Relaxed structures: P3121 BaZnO2(01-12) on Ima2 Ba2In2O5(100)

1 cell of BaZnO2(01-12) on 2 of Ba2In2O5(100), with [2-1-10] along [001]; the film is strained by +1.7% and +0.4% in the plane and −0.9% along its normal. The learned potential PET-MAD placed the film on the substrate, for up to three pairs of terminations. DFT then relaxed up to 6 Å on each side of the interface, with the rest of the substrate held and the rest of the film rigid, and the same atoms of each slab alone.

The interface (45 Ba, 24 In, 102 O and 21 Zn atoms), relaxed in r2SCAN+rVV10:
192
Lattice="5.9602 0 0 0 12.2181 0 0 0 60.48" pbc="T T F"
O 3.001 3.656 7.672
O 3.001 9.765 7.672
In 2.968 5.389 8.373
In 2.968 11.498 8.373
O 2.933 0.383 9.96
O 2.933 6.492 9.96
O 5.782 2.768 10.441
O 5.782 8.877 10.441
Ba 3.045 2.927 10.651
Ba 3.045 9.036 10.651
Ba 5.94 0.22 10.77
Ba 5.94 6.329 10.77
O 1.51 4.613 12.41
O 1.51 10.722 12.41
In 5.941 3.1 12.49
O 4.454 4.67 12.455
In 5.941 9.209 12.49
O 4.454 10.779 12.455
In 2.954 0.003 12.719
O 1.485 1.521 12.683
O 4.424 1.51 12.737
In 2.954 6.112 12.719
O 1.485 7.63 12.683
O 4.424 7.619 12.737
Ba 2.98 3.143 14.408
Ba 0 6.021 14.408
Ba 2.98 9.252 14.408
Ba 0 12.13 14.408
O 5.802 3.382 14.872
O 2.821 5.782 14.872
O 5.802 9.491 14.872
O 2.821 11.891 14.872
In 3.132 0.379 16.763
O 5.184 0.802 16.763
O 2.204 2.253 16.763
In 0.152 2.676 16.763
In 3.132 6.488 16.763
O 5.184 6.911 16.763
O 2.204 8.362 16.763
In 0.152 8.785 16.763
O 5.802 3.382 18.653
O 2.821 5.782 18.653
O 5.802 9.491 18.653
O 2.821 11.891 18.653
Ba 2.98 3.143 19.118
Ba 0 6.021 19.118
Ba 2.98 9.252 19.118
Ba 0 12.13 19.118
O 4.464 1.501 20.801
O 1.484 1.553 20.801
O 4.464 7.61 20.801
O 1.484 7.662 20.801
In 2.951 0 20.936
In 5.931 3.055 20.936
In 2.951 6.109 20.936
In 5.931 9.164 20.936
O 1.484 4.556 21.07
O 4.464 4.608 21.07
O 1.484 10.665 21.07
O 4.464 10.717 21.07
Ba 0 0.088 22.753
Ba 2.98 2.966 22.753
Ba 0 6.197 22.753
Ba 2.98 9.075 22.753
O 2.821 0.327 23.218
O 5.802 2.727 23.218
O 2.821 6.436 23.218
O 5.802 8.836 23.218
In 0.152 3.433 25.108
O 2.204 3.856 25.108
O 5.184 5.307 25.108
In 3.132 5.73 25.108
In 0.152 9.543 25.108
O 2.204 9.965 25.108
O 5.184 11.416 25.108
In 3.132 11.839 25.108
O 2.821 0.327 26.999
O 5.802 2.727 26.999
O 2.821 6.436 26.999
O 5.802 8.836 26.999
Ba 0 0.088 27.463
Ba 2.98 2.966 27.463
Ba 0 6.197 27.463
Ba 2.98 9.075 27.463
O 4.463 4.568 29.049
O 1.476 4.582 29.243
In 2.988 6.092 29.207
O 1.461 10.687 29.212
O 4.408 10.713 29.176
In 2.925 0 29.267
In 5.919 9.174 29.326
O 1.466 1.539 29.438
O 4.431 1.494 29.424
In 5.925 3.065 29.35
O 4.479 7.613 29.375
O 1.507 7.652 29.454
Ba 2.994 3.092 31.115
Ba 0.03 6.126 31.108
Ba 5.871 12.141 31.08
Ba 2.945 9.172 31.153
O 3.293 5.782 31.347
O 5.792 9.414 31.502
O 5.806 3.245 31.569
O 2.882 12.032 31.67
In 3.081 5.987 33.307
O 1.629 7.465 33.513
In 2.56 11.977 33.68
Ba 0.16 2.672 33.885
Ba 5.883 9.364 33.884
O 0.458 12.202 33.883
O 2.286 4.204 33.968
O 4.476 7.174 34.253
O 3.24 10.165 34.459
O 3.603 1.304 34.671
Zn 2.877 8.299 34.881
Zn 5.088 0.078 35.235
Zn 3.166 3.229 35.41
Ba 0.444 5.928 35.431
O 4.918 3.796 36.004
O 2.336 7.489 36.528
O 1.988 3.384 36.97
O 4.949 11.849 36.972
Zn 0.199 3.704 37.619
Ba 3.445 9.661 37.84
Ba 3.449 1.423 38.016
Ba 3.424 5.473 38.008
Zn 0.972 7.572 38.031
O 0 9.185 38.021
O 0.175 5.775 38.053
Zn 0.249 11.142 38.223
O 1.966 11.65 38.907
O 5.257 3.051 39.187
O 2.306 7.701 39.48
O 4.981 11.347 39.831
Zn 3.224 11.762 40.507
O 3.09 4.964 40.644
Ba 0.467 5.313 40.718
Ba 0.469 1.195 40.778
Zn 3.955 3.254 40.751
Ba 0.586 9.364 40.752
O 3.089 1.543 40.857
Zn 3.226 6.96 40.991
O 4.98 7.385 41.665
O 2.307 11.023 42.018
O 5.286 3.445 42.25
O 2.001 7.092 42.602
Zn 0.244 7.506 43.278
O 0.11 0.708 43.415
Ba 3.447 1.057 43.488
Ba 3.566 5.109 43.522
Ba 3.449 9.157 43.549
Zn 0.975 11.216 43.521
O 0.109 9.506 43.627
Zn 0.246 2.704 43.762
O 2 3.129 44.436
O 5.287 6.767 44.789
O 2.306 11.408 45.021
O 4.981 2.836 45.373
Zn 3.224 3.251 46.049
O 3.09 8.67 46.185
Ba 0.586 0.853 46.293
Ba 0.469 4.902 46.319
Zn 3.955 6.96 46.292
Ba 0.467 9.02 46.259
O 3.089 5.25 46.398
Zn 3.226 10.667 46.533
O 4.98 11.091 47.207
O 2.307 2.511 47.56
O 5.279 7.145 47.761
O 2.002 10.814 48.111
Zn 0.267 11.193 48.84
Ba 3.491 0.667 48.892
O 0.115 4.436 48.964
Ba 3.586 8.766 49.041
O 0.166 0.99 49.107
Zn 0.969 2.741 49.078
Ba 3.413 4.858 49.065
Zn 0.24 6.431 49.29
O 1.985 6.945 49.804
O 5.469 10.531 50.474
O 2.208 2.888 50.684
O 4.91 6.59 50.859
O 3.213 0.266 51.522
Zn 3.772 10.735 51.504
Ba 0.576 0.599 51.675
Zn 3.593 2.222 51.731
Zn 3.238 7 51.679
O 3.099 9.059 51.715
Ba 0.53 4.624 51.937
Ba 0.564 8.439 51.99
O 5.207 2.519 52.44
O 1.873 6.488 52.798

The strained slab of P3121 BaZnO2(01-12) alone (21 Ba, 42 O and 21 Zn atoms), relaxed in r2SCAN+rVV10:
84
Lattice="5.9602 0 0 0 12.2181 0 0 0 32" pbc="T T F"
O 1.865 3.727 6.721
O 5.205 7.701 7.073
Ba 0.558 1.77 7.543
Ba 0.515 5.582 7.602
O 3.092 1.159 7.801
Zn 3.237 3.221 7.84
Zn 3.583 7.981 7.781
Ba 0.566 9.619 7.851
O 3.204 9.936 8
Zn 3.75 11.693 8.004
O 4.919 3.615 8.656
O 2.202 7.319 8.839
O 5.442 11.894 9.039
O 1.992 3.278 9.703
Zn 0.244 3.777 10.233
Zn 0.964 7.476 10.448
O 0.158 9.226 10.408
Ba 3.584 1.448 10.483
Ba 3.413 5.359 10.46
O 0.111 5.774 10.562
Ba 3.485 9.556 10.625
Zn 0.263 11.245 10.678
O 2.001 11.627 11.395
O 5.275 3.07 11.756
O 2.302 7.707 11.958
O 4.977 11.353 12.31
Zn 3.22 11.768 12.986
O 3.087 4.969 13.122
Zn 3.951 3.259 13.229
Ba 0.464 5.319 13.196
Ba 0.582 9.37 13.23
Ba 0.465 1.201 13.256
O 3.085 1.549 13.335
Zn 3.223 6.966 13.47
O 4.976 7.39 14.144
O 2.303 11.028 14.497
O 5.283 3.451 14.728
O 1.997 7.097 15.08
Zn 0.24 7.512 15.756
O 0.106 0.714 15.893
Ba 3.444 1.063 15.967
Ba 3.562 5.114 16
Ba 3.445 9.163 16.027
Zn 0.971 11.222 16
O 0.105 9.511 16.105
Zn 0.242 2.71 16.24
O 1.996 3.135 16.914
O 5.283 6.773 17.267
O 2.302 11.413 17.499
O 4.977 2.841 17.851
Zn 3.22 3.256 18.527
O 3.087 8.676 18.664
Ba 0.464 9.025 18.737
Ba 0.582 0.858 18.771
Ba 0.465 4.907 18.798
Zn 3.951 6.966 18.77
O 3.085 5.256 18.876
Zn 3.223 10.672 19.011
O 4.976 11.097 19.685
O 2.303 2.517 20.038
O 5.276 7.15 20.239
O 1.998 10.819 20.589
Zn 0.264 11.198 21.318
Ba 3.487 0.673 21.371
O 0.112 4.442 21.442
Ba 3.409 4.864 21.543
Ba 3.582 8.771 21.519
O 0.162 0.996 21.585
Zn 0.965 2.746 21.557
Zn 0.236 6.437 21.768
O 1.981 6.951 22.282
O 5.465 10.537 22.952
O 2.204 2.893 23.162
O 4.906 6.596 23.337
O 3.209 0.271 24
Zn 3.768 10.74 23.983
Ba 0.572 0.605 24.153
Zn 3.589 2.228 24.21
Zn 3.234 7.005 24.157
O 3.095 9.064 24.194
Ba 0.526 4.63 24.416
Ba 0.56 8.444 24.468
O 5.204 2.525 24.918
O 1.869 6.493 25.276
